Relaxed surfaces of CoRh2S4 (C2/m)

Miller indices refer to the conventional cell with roughly a = 10.2 Å, b = 10.6 Å, c = 6.1 Å, beta = 107.5°. A slab's termination, or an adsorbate's site, needn't be the most stable one. Unless it was free, the lattice is the bulk crystal's, which may come from another functional.

A (100) slab (6 Co, 12 Rh and 24 S atoms), relaxed in r2SCAN+rVV10:
42
Lattice="6.1062 0 0 0 10.6003 0 0 0 22.1199" pbc="T T F"
S 5.49 2.262 7.216
S 5.49 8.338 7.216
Rh 1.528 1.702 7.36
S 2.571 3.712 7.415
S 2.571 6.889 7.415
Rh 1.528 8.899 7.36
S 5.619 5.3 7.526
Rh 5.236 0 7.577
S 2.944 0 7.715
Co 4.559 3.645 8.669
Co 1.479 5.3 8.725
Co 4.559 6.955 8.669
S 6.026 0 9.611
S 0.37 3.669 9.836
S 3.52 5.3 9.759
S 0.37 6.931 9.836
Rh 3.817 0 10.019
Rh 1.419 1.591 9.982
S 3.557 2.291 10.049
S 3.557 8.309 10.049
Rh 1.419 9.009 9.982
S 4.048 3.009 12.071
Rh 0.079 3.709 12.138
Rh 3.788 5.3 12.101
Rh 0.079 6.892 12.138
S 4.048 7.592 12.071
S 1.129 1.631 12.284
S 1.129 8.969 12.284
S 4.085 0 12.361
S 1.579 5.3 12.509
Co 0.02 0 13.395
Co 3.046 1.655 13.451
Co 3.046 8.945 13.451
S 4.661 5.3 14.405
Rh 2.369 5.3 14.543
S 1.986 0 14.594
S 5.034 1.589 14.705
S 5.034 9.012 14.705
Rh 6.077 3.598 14.76
Rh 6.077 7.002 14.76
S 2.115 3.038 14.904
S 2.115 7.563 14.904

A (100) slab with H added as an adsorbate (6 Co, 1 H, 12 Rh and 24 S atoms), relaxed in r2SCAN+rVV10 with the first 21 atoms held:
43
Lattice="6.1062 0 0 0 10.6003 0 0 0 22.1199" pbc="T T F"
S 5.49 2.262 5.966
S 5.49 8.338 5.966
Rh 1.528 1.702 6.11
Rh 1.528 8.899 6.11
S 2.571 3.712 6.165
S 2.571 6.889 6.165
Rh 5.236 0 6.327
S 5.619 5.3 6.276
S 2.944 0 6.465
Co 4.559 3.645 7.419
Co 4.559 6.955 7.419
Co 1.479 5.3 7.475
S 6.026 0 8.361
S 3.52 5.3 8.509
S 0.37 3.669 8.586
S 0.37 6.931 8.586
Rh 1.419 1.591 8.732
Rh 1.419 9.009 8.732
Rh 3.817 0 8.769
S 3.557 2.291 8.799
S 3.557 8.309 8.799
S 4.036 3.018 10.815
S 4.043 7.588 10.824
Rh 0.075 3.716 10.889
Rh 3.777 5.302 10.853
Rh 0.073 6.894 10.887
S 1.143 1.636 11.038
S 1.134 8.962 11.039
S 4.082 10.588 11.098
S 1.566 5.304 11.255
Co 3.041 1.641 12.205
Co 3.059 8.944 12.206
Co 0.041 10.578 12.154
S 4.633 5.321 13.175
Rh 2.323 5.303 13.28
S 2.004 10.592 13.348
S 5.07 1.655 13.362
Rh 0.032 3.703 13.531
Rh 6.084 6.988 13.5
S 5.045 9.004 13.452
S 2.163 3.041 13.721
S 2.129 7.56 13.68
H 4.807 1.119 14.58

A (100) slab with H added as an adsorbate (6 Co, 1 H, 12 Rh and 24 S atoms), relaxed in r2SCAN+rVV10 with the first 21 atoms held:
43
Lattice="6.1062 0 0 0 10.6003 0 0 0 22.1199" pbc="T T F"
S 5.49 2.262 5.966
S 5.49 8.338 5.966
Rh 1.528 1.702 6.11
Rh 1.528 8.899 6.11
S 2.571 3.712 6.165
S 2.571 6.889 6.165
Rh 5.236 0 6.327
S 5.619 5.3 6.276
S 2.944 0 6.465
Co 4.559 3.645 7.419
Co 4.559 6.955 7.419
Co 1.479 5.3 7.475
S 6.026 0 8.361
S 3.52 5.3 8.509
S 0.37 3.669 8.586
S 0.37 6.931 8.586
Rh 1.419 1.591 8.732
Rh 1.419 9.009 8.732
Rh 3.817 0 8.769
S 3.557 2.291 8.799
S 3.557 8.309 8.799
S 4.049 3.013 10.82
S 4.049 7.587 10.82
Rh 0.089 3.717 10.887
Rh 3.762 5.3 10.85
Rh 0.089 6.884 10.887
S 1.145 1.634 11.036
S 1.145 8.966 11.036
S 4.103 0 11.109
S 1.578 5.3 11.266
Co 0.052 0 12.144
Co 3.071 1.654 12.195
Co 3.071 8.946 12.195
S 4.581 5.3 13.168
S 2.007 0 13.34
Rh 2.301 5.3 13.337
S 5.063 1.631 13.422
S 5.063 8.969 13.422
Rh 0.013 3.637 13.509
Rh 0.013 6.963 13.509
S 2.163 2.989 13.707
S 2.163 7.611 13.707
H 0.741 5.3 14.149

A (100) slab with S added as an adsorbate (6 Co, 12 Rh and 25 S atoms), relaxed in r2SCAN+rVV10 with the first 21 atoms held:
43
Lattice="6.1062 0 0 0 10.6003 0 0 0 22.1199" pbc="T T F"
S 5.49 2.262 5.966
S 5.49 8.338 5.966
Rh 1.528 1.702 6.11
Rh 1.528 8.899 6.11
S 2.571 3.712 6.165
S 2.571 6.889 6.165
Rh 5.236 0 6.327
S 5.619 5.3 6.276
S 2.944 0 6.465
Co 4.559 3.645 7.419
Co 4.559 6.955 7.419
Co 1.479 5.3 7.475
S 6.026 0 8.361
S 3.52 5.3 8.509
S 0.37 3.669 8.586
S 0.37 6.931 8.586
Rh 1.419 1.591 8.732
Rh 1.419 9.009 8.732
Rh 3.817 0 8.769
S 3.557 2.291 8.799
S 3.557 8.309 8.799
S 4.035 3.014 10.816
S 4.035 7.586 10.816
Rh 0.067 3.724 10.897
Rh 3.746 5.3 10.89
Rh 0.067 6.876 10.897
S 1.15 1.647 11.03
S 1.15 8.954 11.03
S 4.105 0 11.102
S 1.554 5.3 11.26
Co 0.073 0 12.159
Co 3.069 1.654 12.186
Co 3.069 8.946 12.186
S 4.539 5.3 13.171
S 2.022 0 13.337
S 5.084 1.637 13.358
Rh 2.272 5.3 13.367
S 5.084 8.963 13.358
Rh 0.008 3.622 13.571
Rh 0.008 6.978 13.571
S 2.201 2.947 13.75
S 2.201 7.653 13.75
S 0.729 5.3 15.038

A (100) slab (6 Co, 12 Rh and 24 S atoms), relaxed in HSE06+D4 with the first 21 atoms held:
42
Lattice="6.1062 0 0 0 10.6003 0 0 0 22.1199" pbc="T T F"
S 5.49 2.262 5.966
S 5.49 8.338 5.966
Rh 1.528 1.702 6.11
Rh 1.528 8.899 6.11
S 2.571 3.712 6.165
S 2.571 6.889 6.165
Rh 5.236 0 6.327
S 5.619 5.3 6.276
S 2.944 0 6.465
Co 4.559 3.645 7.419
Co 4.559 6.955 7.419
Co 1.479 5.3 7.475
S 6.026 0 8.361
S 3.52 5.3 8.509
S 0.37 3.669 8.586
S 0.37 6.931 8.586
Rh 1.419 1.591 8.732
Rh 1.419 9.009 8.732
Rh 3.817 0 8.769
S 3.557 2.291 8.799
S 3.557 8.309 8.799
S 4.042 3.008 10.758
Rh 3.783 5.3 10.806
S 4.042 7.592 10.758
Rh 0.06 3.725 10.866
Rh 0.06 6.876 10.866
S 1.104 1.653 10.999
S 1.104 8.947 10.999
S 4.066 0 11.068
S 1.587 5.3 11.216
Co 6.095 0 12.11
Co 3.018 1.642 12.14
Co 3.018 8.958 12.14
S 4.672 5.3 13.011
Rh 2.381 5.3 13.227
S 1.964 0 13.281
S 4.994 1.608 13.402
S 4.994 8.992 13.402
S 2.073 3.052 13.538
Rh 6.061 3.626 13.467
Rh 6.061 6.974 13.467
S 2.073 7.548 13.538

A (100) slab with H added as an adsorbate (6 Co, 1 H, 12 Rh and 24 S atoms), relaxed in HSE06+D4 with the first 21 atoms held:
43
Lattice="6.1062 0 0 0 10.6003 0 0 0 22.1199" pbc="T T F"
S 5.49 2.262 5.966
S 5.49 8.338 5.966
Rh 1.528 1.702 6.11
Rh 1.528 8.899 6.11
S 2.571 3.712 6.165
S 2.571 6.889 6.165
Rh 5.236 0 6.327
S 5.619 5.3 6.276
S 2.944 0 6.465
Co 4.559 3.645 7.419
Co 4.559 6.955 7.419
Co 1.479 5.3 7.475
S 6.026 0 8.361
S 3.52 5.3 8.509
S 0.37 3.669 8.586
S 0.37 6.931 8.586
Rh 1.419 1.591 8.732
Rh 1.419 9.009 8.732
Rh 3.817 0 8.769
S 3.557 2.291 8.799
S 3.557 8.309 8.799
S 4.03 3.02 10.755
Rh 3.769 5.302 10.815
S 4.038 7.587 10.764
Rh 0.058 3.732 10.862
Rh 0.053 6.876 10.86
S 1.129 1.658 11.006
S 1.118 8.936 11.007
S 4.077 10.587 11.056
S 1.566 5.303 11.205
Co 0.025 10.572 12.114
Co 3.028 1.628 12.157
Co 3.041 8.958 12.152
S 4.638 5.322 13.049
Rh 2.322 5.3 13.199
S 5.053 1.664 13.289
S 1.993 10.589 13.288
Rh 6.063 6.959 13.444
S 5.023 8.993 13.382
Rh 0.018 3.72 13.468
S 2.145 3.047 13.632
S 2.1 7.547 13.58
H 4.796 1.154 14.512

A (100) slab with S added as an adsorbate (6 Co, 12 Rh and 25 S atoms), relaxed in HSE06+D4 with the first 21 atoms held:
43
Lattice="6.1062 0 0 0 10.6003 0 0 0 22.1199" pbc="T T F"
S 5.49 2.262 5.966
S 5.49 8.338 5.966
Rh 1.528 1.702 6.11
Rh 1.528 8.899 6.11
S 2.571 3.712 6.165
S 2.571 6.889 6.165
Rh 5.236 0 6.327
S 5.619 5.3 6.276
S 2.944 0 6.465
Co 4.559 3.645 7.419
Co 4.559 6.955 7.419
Co 1.479 5.3 7.475
S 6.026 0 8.361
S 3.52 5.3 8.509
S 0.37 3.669 8.586
S 0.37 6.931 8.586
Rh 1.419 1.591 8.732
Rh 1.419 9.009 8.732
Rh 3.817 0 8.769
S 3.557 2.291 8.799
S 3.557 8.309 8.799
S 4.027 3.016 10.754
Rh 3.737 5.3 10.847
S 4.027 7.584 10.754
Rh 0.051 3.74 10.862
Rh 0.051 6.861 10.862
S 1.138 1.666 10.998
S 1.138 8.934 10.998
S 4.098 0 11.064
S 1.553 5.3 11.189
Co 0.066 0 12.111
Co 3.055 1.648 12.14
Co 3.055 8.952 12.14
S 4.51 5.3 13.098
S 2.016 0 13.28
S 5.071 1.667 13.28
Rh 2.254 5.3 13.271
S 5.071 8.933 13.28
Rh 6.101 3.644 13.508
Rh 6.101 6.956 13.508
S 2.172 2.963 13.677
S 2.172 7.637 13.677
S 0.741 5.3 14.927
